Relaxed structures from a DFT study of Nb3Cl7 (Cmce)

They can include metastable forms and reference structures, such as a clean host or a free molecule. Learned potentials proposed many of the starting structures, and made any amorphous part.

A crystal (Nb3Cl7), relaxed in rev-vdW-DF2:
{"group": "Cmce", "cell": {"a": 13.532, "b": 12.342, "c": 11.01}, "sites": [["Cl", "8d", 0.2466, 0, 0.5], ["Cl", "8e", 0.25, 0.1474, 0.25], ["Cl", "8f", 0, 0.1501, 0.269], ["Cl", "16g", 0.1247, 0.0916, 0.75], ["Cl", "16g", 0.1252, 0.2409, 0.0109], ["Nb", "8f", 0, 0.1375, 0.9011], ["Nb", "16g", 0.1092, 0.0639, 0.1122]]}
